Relaxed surfaces of Mn7Ge2Rb (Cmcm)

Miller indices refer to the conventional cell with roughly a = 4.4 Å, b = 42.2 Å, c = 4.4 Å. A slab's termination, or an adsorbate's site, needn't be the most stable one. Unless it was free, the lattice is the bulk crystal's, which may come from another functional.

A (010) slab (16 Ge, 56 Mn and 8 Rb atoms, net moment 0.1 μB), relaxed in r2SCAN with the first 66 atoms held:
80
Lattice="6.252 0 0 0.0058 6.252 0 0 0 57.9608" pbc="T T F"
Mn 2.347 2.345 12.874
Mn 5.473 2.345 12.871
Mn 2.35 5.471 12.871
Mn 5.476 5.471 12.874
Mn 0.782 0.782 14.37
Mn 3.908 0.782 14.403
Mn 0.785 3.908 14.403
Mn 3.911 3.908 14.37
Mn 2.347 2.345 15.913
Mn 5.473 2.345 15.881
Mn 2.35 5.471 15.881
Mn 5.476 5.471 15.913
Mn 0.782 0.782 17.409
Mn 3.908 0.782 17.413
Mn 0.785 3.908 17.413
Mn 3.911 3.908 17.409
Mn 2.347 2.345 18.954
Mn 5.473 2.345 18.959
Mn 2.35 5.471 18.959
Mn 5.476 5.471 18.954
Ge 0.782 0.782 20.188
Ge 3.911 3.908 20.188
Rb 3.908 0.782 22.334
Rb 0.785 3.908 22.334
Ge 0.782 0.782 24.466
Ge 3.911 3.908 24.466
Mn 2.347 2.345 25.656
Mn 5.473 2.345 25.658
Mn 2.35 5.471 25.658
Mn 5.476 5.471 25.656
Ge 3.908 0.782 26.848
Ge 0.785 3.908 26.848
Rb 0.782 0.782 28.98
Rb 3.911 3.908 28.98
Ge 3.908 0.782 31.126
Ge 0.785 3.908 31.126
Mn 2.347 2.345 32.355
Mn 5.473 2.345 32.36
Mn 2.35 5.471 32.36
Mn 5.476 5.471 32.355
Mn 0.782 0.782 33.901
Mn 3.908 0.782 33.905
Mn 0.785 3.908 33.905
Mn 3.911 3.908 33.901
Mn 2.347 2.345 35.433
Mn 5.473 2.345 35.401
Mn 2.35 5.471 35.401
Mn 5.476 5.471 35.433
Mn 0.782 0.782 36.911
Mn 3.908 0.782 36.944
Mn 0.785 3.908 36.944
Mn 3.911 3.908 36.911
Mn 2.347 2.345 38.443
Mn 5.473 2.345 38.44
Mn 2.35 5.471 38.44
Mn 5.476 5.471 38.443
Mn 0.782 0.782 39.989
Mn 3.908 0.782 39.984
Mn 0.785 3.908 39.984
Mn 3.911 3.908 39.989
Ge 5.473 2.345 41.218
Ge 2.35 5.471 41.218
Rb 2.347 2.345 43.364
Rb 5.476 5.471 43.364
Ge 5.473 2.345 45.497
Ge 2.35 5.471 45.497
Rb 5.473 2.345 8.296
Ge 2.347 2.345 10.099
Ge 5.476 5.471 10.099
Mn 0.801 0.763 11.332
Mn 3.89 0.763 11.328
Mn 0.804 3.926 11.328
Mn 3.893 3.926 11.332
Mn 0.772 0.792 46.698
Mn 3.918 0.792 46.695
Mn 0.775 3.897 46.695
Mn 3.921 3.897 46.698
Ge 2.347 2.345 47.891
Ge 5.476 5.471 47.891
Rb 2.35 5.471 49.702
